Relaxed structures from a DFT study of SiCl2CH3 adsorbed on Si-terminated C49-TiSi2(021) (axes a < c < b)

They can include metastable forms and reference structures, such as a clean host or a free molecule. Learned potentials proposed many of the starting structures, and made any amorphous part.

A slab (CCl2H3Si61Ti30), relaxed in rev-vdW-DF2 with the first 50 atoms held:
97
Lattice="11.7086 0 0 -1.6479 11.592 0 0 0 25" pbc="T T F"
Si 1.822 2.099 6
Si 10.859 4.418 6
Si 8.188 6.736 6
Si 5.517 9.055 6
Si 2.845 11.373 6
Si 8.806 2.053 6.371
Si 6.135 4.371 6.371
Si 3.464 6.689 6.371
Si 0.793 9.008 6.371
Si 9.83 11.326 6.371
Ti 7.108 0.096 7.026
Ti 4.437 2.414 7.026
Ti 1.766 4.732 7.026
Ti -0.906 7.051 7.026
Ti 8.132 9.369 7.026
Ti 11.299 2.226 7.299
Ti 8.627 4.544 7.299
Ti 5.956 6.863 7.299
Ti 3.285 9.181 7.299
Ti 0.614 11.499 7.299
Si 9.6 0.269 7.954
Si 6.929 2.587 7.954
Si 4.258 4.906 7.954
Si 1.586 7.224 7.954
Si -1.085 9.543 7.954
Si 4.876 0.222 8.325
Si 2.205 2.541 8.325
Si -0.466 4.859 8.325
Si 8.571 7.177 8.325
Si 5.9 9.496 8.325
Si 0.732 0.844 9.162
Si 9.77 3.162 9.162
Si 7.098 5.481 9.162
Si 4.427 7.799 9.162
Si 1.756 10.117 9.162
Si 7.717 0.797 9.533
Si 5.045 3.115 9.533
Si 2.374 5.434 9.533
Si -0.297 7.752 9.533
Si 8.74 10.07 9.533
Ti 3.347 1.158 10.188
Ti 0.676 3.477 10.188
Ti 9.713 5.795 10.188
Ti 7.042 8.114 10.188
Ti 4.371 10.432 10.188
Ti 10.209 0.97 10.46
Ti 7.538 3.289 10.46
Ti 4.866 5.607 10.46
Ti 2.195 7.926 10.46
Ti -0.476 10.244 10.46
Si 5.844 1.336 11.131
Si 3.175 3.658 11.134
Si 9.54 8.297 11.132
Si 6.867 10.611 11.131
Si 0.506 5.978 11.159
Si 1.147 1.316 11.506
Si 10.154 3.605 11.483
Si 7.507 5.956 11.504
Si 4.839 8.278 11.511
Si 2.172 10.594 11.512
Si 8.7 1.93 12.327
Si 6.031 4.26 12.32
Si 3.371 6.58 12.317
Si 0.698 8.9 12.32
Si 9.736 11.207 12.319
Si 3.934 1.82 12.798
Si 7.613 8.787 12.802
Si 4.949 11.098 12.802
Si 1.274 4.133 12.867
Si 10.282 6.481 12.853
Ti 11.249 2.141 13.306
Ti 8.55 4.483 13.306
Ti 5.913 6.806 13.322
Ti 3.239 9.129 13.34
Ti 0.563 11.45 13.328
Ti 6.461 2.045 13.611
Ti 3.789 4.364 13.619
Ti 1.145 6.712 13.627
Ti 10.154 9.001 13.617
Ti 7.482 11.322 13.612
Si 11.044 4.645 14.252
Si 4.802 0.125 14.364
Si 2.157 2.404 14.37
Si 8.445 7.1 14.356
Si 5.812 9.409 14.365
Si 8.903 2.162 14.639
Si 6.221 4.463 14.634
Si 3.585 6.785 14.624
Si 0.87 9.134 14.63
Si 9.907 11.424 14.634
Si -0.483 4.931 16.576
Cl 0.98 6.371 17.008
H 9.342 6.415 17.172
H 8.879 4.693 17.314
Cl 0.179 3.141 17.407
C 9.683 5.421 17.497
H 9.904 5.448 18.575

A slab (CCl2H3Si61Ti30), relaxed in rev-vdW-DF2 with the first 50 atoms held:
97
Lattice="11.7086 0 0 -1.6479 11.592 0 0 0 25" pbc="T T F"
Si 1.822 2.099 6
Si 10.859 4.418 6
Si 8.188 6.736 6
Si 5.517 9.055 6
Si 2.845 11.373 6
Si 8.806 2.053 6.371
Si 6.135 4.371 6.371
Si 3.464 6.689 6.371
Si 0.793 9.008 6.371
Si 9.83 11.326 6.371
Ti 7.108 0.096 7.026
Ti 4.437 2.414 7.026
Ti 1.766 4.732 7.026
Ti -0.906 7.051 7.026
Ti 8.132 9.369 7.026
Ti 11.299 2.226 7.299
Ti 8.627 4.544 7.299
Ti 5.956 6.863 7.299
Ti 3.285 9.181 7.299
Ti 0.614 11.499 7.299
Si 9.6 0.269 7.954
Si 6.929 2.587 7.954
Si 4.258 4.906 7.954
Si 1.586 7.224 7.954
Si -1.085 9.543 7.954
Si 4.876 0.222 8.325
Si 2.205 2.541 8.325
Si -0.466 4.859 8.325
Si 8.571 7.177 8.325
Si 5.9 9.496 8.325
Si 0.732 0.844 9.162
Si 9.77 3.162 9.162
Si 7.098 5.481 9.162
Si 4.427 7.799 9.162
Si 1.756 10.117 9.162
Si 7.717 0.797 9.533
Si 5.045 3.115 9.533
Si 2.374 5.434 9.533
Si -0.297 7.752 9.533
Si 8.74 10.07 9.533
Ti 3.347 1.158 10.188
Ti 0.676 3.477 10.188
Ti 9.713 5.795 10.188
Ti 7.042 8.114 10.188
Ti 4.371 10.432 10.188
Ti 10.209 0.97 10.46
Ti 7.538 3.289 10.46
Ti 4.866 5.607 10.46
Ti 2.195 7.926 10.46
Ti -0.476 10.244 10.46
Si 5.844 1.339 11.135
Si 3.173 3.656 11.132
Si 0.502 5.974 11.133
Si 9.543 8.293 11.134
Si 6.867 10.611 11.146
Si 1.151 1.327 11.512
Si 10.188 3.644 11.512
Si 7.512 5.951 11.508
Si 4.817 8.248 11.488
Si 2.166 10.594 11.51
Si 8.715 1.953 12.317
Si 6.043 4.252 12.323
Si 3.359 6.57 12.32
Si 0.69 8.9 12.324
Si 9.745 11.221 12.315
Si 3.919 1.834 12.801
Si 1.258 4.148 12.805
Si 10.297 6.457 12.808
Si 7.638 8.776 12.845
Si 4.943 11.114 12.855
Ti 11.259 2.18 13.332
Ti 8.581 4.488 13.334
Ti 5.91 6.787 13.311
Ti 3.219 9.123 13.317
Ti 0.567 11.447 13.332
Ti 6.459 2.042 13.619
Ti 3.792 4.373 13.616
Ti 1.122 6.688 13.617
Ti 10.15 9.003 13.614
Ti 7.51 11.348 13.57
Si 5.738 9.301 14.286
Si 4.75 0.139 14.355
Si 2.121 2.457 14.364
Si -0.537 4.761 14.364
Si 8.498 7.047 14.357
Si 8.892 2.147 14.632
Si 6.217 4.467 14.639
Si 3.558 6.799 14.636
Si 0.876 9.101 14.64
Si 9.918 11.429 14.627
Si 6.001 9.503 16.636
H 8.214 8.483 17.077
H 8.305 10.266 17.088
Cl 5.121 11.255 17.326
C 7.699 9.401 17.394
Cl 4.884 7.936 17.465
H 7.595 9.402 18.49

A slab (CCl2H3Si61Ti30), relaxed in rev-vdW-DF2 with the first 50 atoms held:
97
Lattice="11.7086 0 0 -1.6479 11.592 0 0 0 25" pbc="T T F"
Si 1.822 2.099 6
Si 10.859 4.418 6
Si 8.188 6.736 6
Si 5.517 9.055 6
Si 2.845 11.373 6
Si 8.806 2.053 6.371
Si 6.135 4.371 6.371
Si 3.464 6.689 6.371
Si 0.793 9.008 6.371
Si 9.83 11.326 6.371
Ti 7.108 0.096 7.026
Ti 4.437 2.414 7.026
Ti 1.766 4.732 7.026
Ti -0.906 7.051 7.026
Ti 8.132 9.369 7.026
Ti 11.299 2.226 7.299
Ti 8.627 4.544 7.299
Ti 5.956 6.863 7.299
Ti 3.285 9.181 7.299
Ti 0.614 11.499 7.299
Si 9.6 0.269 7.954
Si 6.929 2.587 7.954
Si 4.258 4.906 7.954
Si 1.586 7.224 7.954
Si -1.085 9.543 7.954
Si 4.876 0.222 8.325
Si 2.205 2.541 8.325
Si -0.466 4.859 8.325
Si 8.571 7.177 8.325
Si 5.9 9.496 8.325
Si 0.732 0.844 9.162
Si 9.77 3.162 9.162
Si 7.098 5.481 9.162
Si 4.427 7.799 9.162
Si 1.756 10.117 9.162
Si 7.717 0.797 9.533
Si 5.045 3.115 9.533
Si 2.374 5.434 9.533
Si -0.297 7.752 9.533
Si 8.74 10.07 9.533
Ti 3.347 1.158 10.188
Ti 0.676 3.477 10.188
Ti 9.713 5.795 10.188
Ti 7.042 8.114 10.188
Ti 4.371 10.432 10.188
Ti 10.209 0.97 10.46
Ti 7.538 3.289 10.46
Ti 4.866 5.607 10.46
Ti 2.195 7.926 10.46
Ti -0.476 10.244 10.46
Si 5.845 1.337 11.146
Si 3.173 3.66 11.133
Si 0.502 5.974 11.133
Si 9.54 8.293 11.132
Si 6.87 10.611 11.135
Si 1.14 1.32 11.508
Si 10.188 3.644 11.512
Si 7.518 5.963 11.512
Si 4.841 8.273 11.511
Si 2.145 10.566 11.488
Si 8.721 1.948 12.318
Si 6.043 4.272 12.314
Si 3.371 6.573 12.324
Si 0.689 8.887 12.32
Si 9.725 11.218 12.323
Si 3.919 1.842 12.845
Si 1.249 4.148 12.808
Si 10.295 6.466 12.805
Si 7.63 8.775 12.8
Si 4.966 11.095 12.854
Ti 11.249 2.172 13.334
Ti 8.588 4.498 13.333
Ti 5.911 6.809 13.332
Ti 3.236 9.108 13.318
Ti 0.545 11.443 13.312
Ti 6.484 2.077 13.57
Ti 3.79 4.361 13.614
Ti 1.121 6.688 13.617
Ti 10.162 9.006 13.616
Ti 7.479 11.318 13.619
Si 4.708 0.036 14.284
Si 2.088 2.45 14.359
Si -0.554 4.775 14.364
Si 8.5 7.083 14.364
Si 5.837 9.358 14.354
Si 8.887 2.15 14.633
Si 6.225 4.474 14.627
Si 3.545 6.785 14.64
Si 0.887 9.116 14.637
Si 9.913 11.42 14.639
Si 4.867 0.326 16.635
H 3.65 2.443 17.048
H 5.418 2.687 17.099
Cl 5.043 11.21 17.336
C 4.602 2.01 17.387
Cl 1.76 10.661 17.456
H 4.587 1.906 18.483

A slab (CCl2H3Si61Ti30), relaxed in rev-vdW-DF2 with the first 50 atoms held:
97
Lattice="11.7086 0 0 -1.6479 11.592 0 0 0 25" pbc="T T F"
Si 1.822 2.099 6
Si 10.859 4.418 6
Si 8.188 6.736 6
Si 5.517 9.055 6
Si 2.845 11.373 6
Si 8.806 2.053 6.371
Si 6.135 4.371 6.371
Si 3.464 6.689 6.371
Si 0.793 9.008 6.371
Si 9.83 11.326 6.371
Ti 7.108 0.096 7.026
Ti 4.437 2.414 7.026
Ti 1.766 4.732 7.026
Ti -0.906 7.051 7.026
Ti 8.132 9.369 7.026
Ti 11.299 2.226 7.299
Ti 8.627 4.544 7.299
Ti 5.956 6.863 7.299
Ti 3.285 9.181 7.299
Ti 0.614 11.499 7.299
Si 9.6 0.269 7.954
Si 6.929 2.587 7.954
Si 4.258 4.906 7.954
Si 1.586 7.224 7.954
Si -1.085 9.543 7.954
Si 4.876 0.222 8.325
Si 2.205 2.541 8.325
Si -0.466 4.859 8.325
Si 8.571 7.177 8.325
Si 5.9 9.496 8.325
Si 0.732 0.844 9.162
Si 9.77 3.162 9.162
Si 7.098 5.481 9.162
Si 4.427 7.799 9.162
Si 1.756 10.117 9.162
Si 7.717 0.797 9.533
Si 5.045 3.115 9.533
Si 2.374 5.434 9.533
Si -0.297 7.752 9.533
Si 8.74 10.07 9.533
Ti 3.347 1.158 10.188
Ti 0.676 3.477 10.188
Ti 9.713 5.795 10.188
Ti 7.042 8.114 10.188
Ti 4.371 10.432 10.188
Ti 10.209 0.97 10.46
Ti 7.538 3.289 10.46
Ti 4.866 5.607 10.46
Ti 2.195 7.926 10.46
Ti -0.476 10.244 10.46
Si 5.844 1.341 11.134
Si 3.173 3.656 11.133
Si 0.502 5.974 11.133
Si 9.54 8.293 11.136
Si 6.868 10.61 11.146
Si 1.15 1.326 11.512
Si 10.189 3.644 11.512
Si 7.512 5.954 11.51
Si 4.817 8.248 11.488
Si 2.163 10.593 11.508
Si 8.714 1.953 12.316
Si 6.043 4.254 12.324
Si 3.36 6.569 12.32
Si 0.688 8.899 12.323
Si 9.745 11.222 12.317
Si 3.919 1.831 12.806
Si 1.258 4.148 12.806
Si 10.3 6.457 12.802
Si 4.943 11.115 12.845
Si 7.636 8.776 12.856
Ti 11.259 2.18 13.332
Ti 8.582 4.49 13.332
Ti 5.908 6.789 13.316
Ti 3.216 9.124 13.312
Ti 0.564 11.446 13.332
Ti 6.46 2.042 13.615
Ti 3.792 4.371 13.617
Ti 1.124 6.688 13.617
Ti 10.15 9.001 13.619
Ti 7.508 11.349 13.571
Si 5.727 9.307 14.287
Si 4.756 0.132 14.354
Si 2.118 2.456 14.364
Si -0.537 4.764 14.364
Si 8.505 7.042 14.358
Si 8.896 2.152 14.629
Si 6.216 4.466 14.64
Si 3.56 6.798 14.636
Si 0.876 9.102 14.639
Si 9.913 11.425 14.631
Si 5.894 9.589 16.637
H 7.72 0.426 17.052
H 4.374 11.476 17.146
Cl 7.809 9.133 17.304
C 5.41 11.215 17.407
Cl 4.637 8.137 17.474
H 5.499 11.126 18.499
